Relaxed surfaces of LaRh5B2Ni2 (Cmmm)

Miller indices refer to the conventional cell with roughly a = 5.5 Å, b = 15.3 Å, c = 3.0 Å. A slab's termination, or an adsorbate's site, needn't be the most stable one. Unless it was free, the lattice is the bulk crystal's, which may come from another functional.

A (041) slab (20 B, 10 La, 20 Ni and 50 Rh atoms), relaxed in PBEsol with the first 30 atoms held:
100
Lattice="5.4265 0 0 0 19.8885 0 0 0 27.3557" pbc="T T F"
Rh 1.393 9.205 11.609
Rh 4.034 9.205 11.609
Rh 1.32 19.149 11.609
Rh 4.106 19.149 11.609
B 0 7.786 12.401
B 2.713 17.731 12.401
Rh 0 5.538 12.577
Rh 2.713 15.483 12.577
B 0 3.29 12.753
B 2.713 13.234 12.753
Rh 1.393 1.872 13.544
Rh 4.034 1.872 13.544
Rh 1.32 11.816 13.544
Rh 4.106 11.816 13.544
La 2.713 4.657 13.766
Ni 0 9.611 13.753
Ni 2.713 9.647 13.779
La 0 14.601 13.766
Ni 0 19.591 13.779
Ni 2.713 19.556 13.753
Rh 1.393 7.443 13.988
Rh 4.034 7.443 13.988
Rh 1.32 17.387 13.988
Rh 4.106 17.387 13.988
B 0 6.024 14.779
B 2.713 15.968 14.779
Rh 0 3.776 14.955
Rh 2.713 13.72 14.955
B 0 1.528 15.131
B 2.713 11.472 15.131
Rh 0 8.765 8.068
Rh 2.713 18.709 8.068
B 0 6.715 8.19
B 2.713 16.659 8.19
La 2.713 8.407 8.372
La 0 18.351 8.372
Rh 1.369 5.303 8.885
Rh 4.058 5.303 8.885
Rh 1.344 15.247 8.885
Rh 4.082 15.247 8.885
Ni 0 3.096 9.143
Ni 2.713 3.07 9.091
Ni 0 13.014 9.091
Ni 2.713 13.041 9.143
Rh 1.312 0.962 9.317
Rh 4.114 0.962 9.317
Rh 1.401 10.907 9.317
Rh 4.025 10.907 9.317
B 0 9.488 10.03
B 2.713 19.432 10.03
Rh 0 7.258 10.263
Rh 2.713 17.202 10.263
B 0 5.03 10.431
B 2.713 14.974 10.431
Rh 1.408 3.602 11.235
Rh 4.019 3.602 11.235
La 2.713 6.509 11.231
Rh 1.306 13.546 11.235
Rh 4.121 13.546 11.235
La 0 16.454 11.231
Ni 0 1.432 11.41
Ni 2.713 1.424 11.36
Ni 0 11.368 11.36
Ni 2.713 11.376 11.41
Rh 1.399 0.193 15.962
Rh 4.027 0.193 15.962
Rh 1.314 10.137 15.962
Rh 4.112 10.137 15.962
Ni 0 7.948 16.052
Ni 2.713 7.962 16.068
Ni 0 17.906 16.068
Ni 2.713 17.892 16.052
La 2.713 2.846 16.291
Rh 1.4 5.762 16.302
Rh 4.027 5.762 16.302
La 0 12.791 16.291
Rh 1.313 15.706 16.302
Rh 4.113 15.706 16.302
B 0 4.334 17.094
B 2.713 14.278 17.094
Rh 0 1.997 17.45
Rh 2.713 11.941 17.45
B 2.713 9.85 17.605
B 0 19.795 17.605
Rh 1.332 8.37 18.098
Rh 4.095 8.37 18.098
Rh 1.381 18.315 18.098
Rh 4.045 18.315 18.098
Ni 0 6.246 18.443
Ni 2.713 16.19 18.443
Ni 2.713 6.283 18.466
Ni 0 16.227 18.466
Rh 1.4 4.082 18.628
Rh 4.027 4.082 18.628
Rh 1.314 14.026 18.629
Rh 4.113 14.026 18.629
La 2.713 0.69 18.952
La 0 10.634 18.952
B 0 2.854 19.279
B 2.713 12.799 19.279

A (041) slab (20 B, 10 La, 20 Ni and 50 Rh atoms, net moment 1.8 μB), relaxed in PBEsol with the first 34 atoms held:
100
Lattice="5.4265 0 0 0 19.8885 0 0 0 27.532" pbc="T T F"
Rh 1.393 5.68 11.609
Rh 4.034 5.68 11.609
Rh 1.32 15.624 11.609
Rh 4.106 15.624 11.609
B 0 4.262 12.401
B 2.713 14.206 12.401
Rh 0 2.014 12.577
Rh 2.713 11.958 12.577
B 2.713 9.71 12.753
B 0 19.654 12.753
Rh 1.32 8.291 13.544
Rh 4.106 8.291 13.544
Rh 1.393 18.235 13.544
Rh 4.034 18.235 13.544
La 2.713 1.132 13.766
Ni 0 6.087 13.753
Ni 2.713 6.122 13.779
La 0 11.077 13.766
Ni 2.713 16.031 13.753
Ni 0 16.067 13.779
Rh 1.393 3.918 13.988
Rh 4.034 3.918 13.988
Rh 1.32 13.862 13.988
Rh 4.106 13.862 13.988
B 0 2.499 14.779
B 2.713 12.444 14.779
Rh 0 0.251 14.955
Rh 2.713 10.195 14.955
B 2.713 7.947 15.131
B 0 17.892 15.131
Rh 1.32 6.529 15.923
Rh 4.106 6.529 15.923
Rh 1.393 16.473 15.923
Rh 4.034 16.473 15.923
Rh 0 5.244 8.052
B 0 3.206 8.166
La 2.713 4.858 8.335
B 2.713 12.891 8.292
La 0 15.16 8.611
Rh 1.375 1.82 8.871
Rh 4.051 1.82 8.871
Rh 1.316 11.659 8.937
Rh 4.11 11.659 8.937
Ni 2.713 19.509 9.035
Ni 0 9.428 9.115
Ni 0 19.535 9.065
Ni 2.713 9.461 9.168
Rh 1.406 7.34 9.311
Rh 4.02 7.34 9.311
Rh 1.339 17.4 9.426
Rh 4.087 17.4 9.426
B 0 5.942 10.028
B 2.713 15.913 9.962
Rh 2.713 13.81 10.09
Rh 0 3.74 10.259
B 0 1.5 10.414
B 2.713 11.455 10.462
Rh 1.401 0.068 11.213
Rh 4.026 0.068 11.213
La 2.713 2.989 11.239
Rh 1.304 10.02 11.248
Rh 4.122 10.02 11.248
La 0 12.951 11.241
Ni 0 7.842 11.349
Ni 2.713 7.849 11.403
Ni 0 17.794 11.47
Ni 2.713 17.777 11.456
Ni 0 4.36 16.129
Ni 0 14.321 16.076
Ni 2.713 14.304 16.062
Ni 2.713 4.367 16.183
Rh 1.409 2.189 16.284
Rh 4.018 2.189 16.284
La 0 9.22 16.293
Rh 1.312 12.141 16.319
Rh 4.114 12.141 16.319
La 2.713 19.146 16.291
B 0 0.754 17.07
B 2.713 10.709 17.118
Rh 2.713 8.469 17.273
Rh 0 18.288 17.442
B 2.713 6.267 17.504
B 0 16.184 17.57
Rh 1.374 14.698 18.106
Rh 4.053 14.698 18.106
Rh 1.307 4.869 18.221
Rh 4.12 4.869 18.221
Ni 0 2.748 18.364
Ni 2.713 2.781 18.417
Ni 0 12.589 18.497
Ni 2.713 12.562 18.467
Rh 1.397 0.55 18.595
Rh 4.029 0.55 18.595
Rh 1.338 10.389 18.661
Rh 4.088 10.389 18.661
La 2.713 16.938 18.921
La 0 7.351 19.197
B 0 19.206 19.24
B 2.713 9.003 19.366
Rh 2.713 6.965 19.48

A (010) slab (8 B, 4 La, 8 Ni and 20 Rh atoms), relaxed in PBEsol with the first 16 atoms held:
40
Lattice="5.4265 0 0 0 5.9204 0 0 0 31.6196" pbc="T T F"
Rh 1.32 1.48 13.44
Rh 4.106 1.48 13.44
Rh 1.32 4.44 13.44
Rh 4.106 4.44 13.44
B 2.713 0 14.108
B 2.713 2.96 14.108
La 0 0 15.81
Rh 2.713 1.48 15.81
La 0 2.96 15.81
Rh 2.713 4.44 15.81
B 2.713 0 17.511
B 2.713 2.96 17.511
Rh 1.32 1.48 18.18
Rh 4.106 1.48 18.18
Rh 1.32 4.44 18.18
Rh 4.106 4.44 18.18
Rh 0 4.505 8.057
La 2.713 0.063 8.171
B 0 3.027 9.521
B 0 5.895 9.574
Rh 1.37 1.528 10.083
Rh 4.056 1.528 10.083
Rh 1.426 4.393 10.297
Rh 4 4.393 10.297
Ni 0 0.053 11.738
Ni 2.713 0.073 11.816
Ni 0 2.9 11.808
Ni 2.713 2.905 11.853
Ni 2.713 3.033 19.804
Ni 0 5.86 19.812
Ni 2.713 5.865 19.766
Ni 0 3.013 19.881
Rh 1.427 1.433 21.323
Rh 4 1.433 21.323
Rh 1.37 4.488 21.536
Rh 4.056 4.488 21.536
B 0 2.935 22.046
B 0 0.066 22.098
La 2.713 3.023 23.449
Rh 0 1.545 23.562
